Relaxed structures from a DFT study of these cases:
- a C vacancy with N in place of Si beside it near the interface of SiO2 on the polar faces of 4H-SiC
- a C vacancy near the interface of SiO2 on the polar faces of 4H-SiC

They can include metastable forms and reference structures, such as a clean host or a free molecule. Learned potentials proposed many of the starting structures, and made any amorphous part.

A periodic cell (C90H8NO63Si119, charge +1), relaxed in HSE06:
281
Lattice="11.0972 0 0 -0.4268 11.089 0 -0.8096 0.6209 25.9901" pbc="T T T"
C 4.057 4.635 0.513
C 3.165 7.626 0.639
C 7.962 1.048 0.746
C 4.933 1.634 0.661
C 0.967 5.301 0.733
C 6.153 6.864 0.716
C 8.271 9.033 0.715
C 10.849 0.116 0.782
C 1.885 2.382 0.774
C 10.012 3.053 0.805
C 7.03 3.891 0.793
C 9.182 6.069 0.817
C 0.18 8.292 0.818
C 5.303 9.819 0.795
C 2.316 10.562 0.775
Si 3.627 2.898 1.241
Si 2.749 5.852 1.177
Si 5.733 5.13 1.3
Si 4.873 8.087 1.34
Si 7.032 10.329 1.281
Si 1.458 0.663 1.392
Si 6.594 2.176 1.361
Si 0.605 3.58 1.394
Si 8.735 4.32 1.4
Si -0.228 6.586 1.444
Si 7.851 7.323 1.356
Si 1.893 8.82 1.353
Si 9.979 9.501 1.386
Si 4.032 11.045 1.372
Si 9.631 1.367 1.51
C 2.748 5.843 3.133
C 6.591 2.152 3.249
C 3.619 2.898 3.172
C 5.725 5.111 3.205
C 7.874 7.32 3.241
C 4.875 8.074 3.226
C 1.903 8.806 3.243
C 7.031 10.314 3.204
C 1.467 0.668 3.273
C 9.599 1.389 3.347
C 0.619 3.609 3.274
C 8.733 4.357 3.275
C -0.223 6.573 3.299
C 9.997 9.522 3.27
C 4.033 11.037 3.254
Si 5.307 3.386 3.847
Si 2.341 4.126 3.824
Si 4.445 6.343 3.823
Si 6.59 8.572 3.837
Si 6.168 0.43 3.867
Si 3.183 1.179 3.861
Si 0.209 1.896 3.924
Si 8.293 2.632 3.896
Si 10.445 4.845 3.892
Si 7.435 5.596 3.854
Si 1.496 7.072 3.854
Si 9.579 7.804 3.891
Si 3.604 9.308 3.87
Si 0.616 10.026 3.884
Si 8.724 10.751 3.903
C 2.344 4.124 5.74
C 7.441 5.596 5.749
C 4.45 6.346 5.729
C 6.589 8.566 5.741
C 6.165 0.418 5.767
C 3.181 1.173 5.767
C 0.199 1.899 5.8
C 8.287 2.63 5.784
C 5.309 3.379 5.754
C 10.445 4.85 5.772
C 1.492 7.072 5.753
C 9.583 7.807 5.777
C 3.605 9.305 5.768
C 0.619 10.029 5.781
C 8.722 10.755 5.786
Si 5.726 5.114 6.346
Si 1.479 0.668 6.402
Si 9.578 1.397 6.379
Si 6.574 2.135 6.387
Si 3.61 2.89 6.39
Si 0.641 3.629 6.377
Si 8.731 4.363 6.358
Si 2.762 5.844 6.38
Si -0.217 6.578 6.37
Si 7.864 7.328 6.361
Si 4.883 8.068 6.368
Si 1.905 8.797 6.388
Si 10.009 9.531 6.398
Si 7.013 10.278 6.391
Si 4.031 11.027 6.394
C 8.743 4.357 8.238
C 5.72 5.117 8.232
C 7.861 7.332 8.244
C 1.475 0.671 8.294
C 9.579 1.398 8.255
C 6.554 2.12 8.311
C 3.611 2.883 8.294
C 0.647 3.631 8.259
C 2.762 5.841 8.283
C -0.214 6.581 8.252
C 4.887 8.066 8.268
C 1.904 8.794 8.28
C 10.008 9.537 8.286
C 7.011 10.283 8.287
C 4.029 11.022 8.297
Si 10.047 3.108 8.841
Si 7.002 3.866 8.789
Si 9.161 6.112 8.824
Si 7.88 0.924 8.906
Si 1.904 2.401 8.924
Si 4.035 4.605 8.908
Si 1.055 5.348 8.908
Si 6.163 6.832 8.883
Si 3.188 7.566 8.912
Si 0.195 8.301 8.899
Si 8.295 9.05 8.899
Si 5.306 9.788 8.913
Si 2.322 10.518 8.913
Si -0.668 11.268 8.903
Si 4.843 1.641 8.984
C 7.05 4.049 10.604
C 10.071 3.099 10.71
C 9.168 6.127 10.686
C 8.028 0.819 10.789
N 4.64 1.579 10.764
C 1.894 2.414 10.831
C 4.049 4.573 10.817
C 1.06 5.346 10.82
C 6.161 6.833 10.785
C 3.194 7.561 10.819
C 0.187 8.295 10.79
C 8.289 9.053 10.797
C 5.293 9.813 10.818
C 2.308 10.507 10.8
C -0.672 11.276 10.797
Si 8.773 4.337 11.118
Si 1.474 0.678 11.407
Si 5.748 5.085 11.417
Si -0.242 6.566 11.403
Si 7.875 7.298 11.395
Si 1.891 8.792 11.416
Si 10.011 9.546 11.398
Si 3.992 11.035 11.438
Si 9.616 1.457 11.495
Si 3.608 2.854 11.46
Si 0.619 3.631 11.462
Si 2.775 5.832 11.451
Si 4.888 8.075 11.465
Si 6.991 10.278 11.469
C 8.751 4.342 12.844
C 1.491 0.681 13.261
C 5.831 5.089 13.281
C -0.272 6.539 13.297
C 7.909 7.272 13.284
C 1.886 8.8 13.288
C 10.025 9.562 13.264
C 7.031 10.276 13.338
C 9.615 1.456 13.446
C 3.614 2.906 13.424
C 0.582 3.633 13.414
C 2.8 5.861 13.353
C 4.927 8.066 13.4
C 4.035 11.008 13.361
C 6.697 2.193 13.694
Si 7.652 5.45 13.805
Si 9.607 7.821 13.848
Si 8.419 2.875 13.926
Si 10.227 4.811 13.856
Si 4.56 6.314 13.929
Si 1.437 7.076 13.893
Si 0.629 10.051 13.885
Si 8.746 10.773 13.938
Si 6.178 0.396 13.972
Si 3.176 1.149 13.957
Si 0.257 1.877 14.004
Si 5.339 3.446 13.984
Si 2.271 4.199 14.035
Si 6.672 8.522 13.969
Si 3.561 9.225 14.023
C 8.764 4.457 15.148
H 1.272 7.139 15.338
O 9.546 7.945 15.474
O 0.677 10.223 15.525
O 6.035 0.422 15.586
O 2.969 1.023 15.582
O 5.454 3.666 15.611
O 2.035 4.482 15.65
O 4.807 6.198 15.552
O 7 8.557 15.591
O 3.333 8.956 15.638
O 8.74 10.51 15.562
O 0.455 1.669 15.656
Si 8.494 9 16.136
Si 1.546 0.546 16.225
H 8.733 4.469 16.234
Si 5.175 4.961 16.546
H 10.411 1.786 17.11
Si 2.391 5.155 17.097
O 2.422 6.771 17.064
Si 3.073 8.261 17.106
Si 6.215 0.741 17.156
O 7.45 1.765 17.309
O 3.875 4.632 17.436
O 4.885 1.456 17.746
O 6.275 5.303 17.664
O 8.753 8.94 17.697
O 4.529 8.189 17.786
O 1.231 11.501 17.821
O 10.009 1.538 17.949
O 6.069 10.396 17.855
O 2.081 9.114 18.051
O 1.489 4.595 18.312
Si 8.599 2.154 18.384
O 8.706 3.777 18.492
Si 5.571 9.066 18.643
O 8.941 6.474 18.702
Si 8.385 7.979 18.942
Si 1.475 10.325 18.943
O 6.774 8.069 19.042
Si 4.548 2.222 19.142
O 2.991 2.623 19.253
Si 5.881 5.041 19.262
O 5.487 3.486 19.394
Si 8.697 5.066 19.48
Si 1.88 3.719 19.64
O 0.064 10.018 19.65
H 4.835 5.935 19.747
O 8.162 1.461 19.776
O 4.853 9.564 19.982
O 7.228 5.219 20.138
O 0.534 3.002 20.177
O 2.506 10.661 20.163
O 4.947 1.171 20.289
O 9.049 8.585 20.265
O 9.795 4.842 20.631
Si 4.053 10.771 20.674
Si 10.09 9.686 20.815
O 2.431 4.668 20.86
Si 8.671 1.162 21.276
Si -0.507 3.59 21.284
O 9.241 10.973 21.3
O 9.546 2.455 21.726
O 1.055 6.698 21.764
O -0.237 9.014 22.07
O 7.349 0.938 22.205
Si 1.657 5.246 22.169
O 4.522 10.681 22.22
O 0.421 4.211 22.478
Si 0.197 7.635 22.766
Si 5.626 11.53 23.067
O 9.976 6.792 23.224
O 2.539 5.492 23.504
O 5.223 1.568 23.843
O 8.831 4.464 24.131
O 1.148 7.921 24.051
O 4.125 3.701 24.247
O 9.753 2.034 24.339
O 5.075 5.997 24.329
O 3.933 8.189 24.29
O 6.675 8.25 24.308
O 6.167 10.656 24.301
O 2.627 1.587 24.387
O 2.379 10.12 24.354
O 8.712 10.379 24.362
O -0.002 11.254 24.357
Si 9.592 5.879 24.492
Si 3.68 5.175 24.612
Si 4.082 2.204 24.762
Si 5.315 7.518 24.837
Si 2.438 8.566 24.778
Si 7.313 9.678 24.849
Si 1.498 11.327 24.921
Si 9.63 11.633 24.908
Si 8.795 3.124 25.069
O -0.099 5.667 25.314
O 7.444 2.147 25.362
O 8.556 6.765 25.377
H 0.994 3.011 25.67
H 6.251 4.498 25.688
H -0.648 8.868 25.714
H 4.464 10.451 25.692
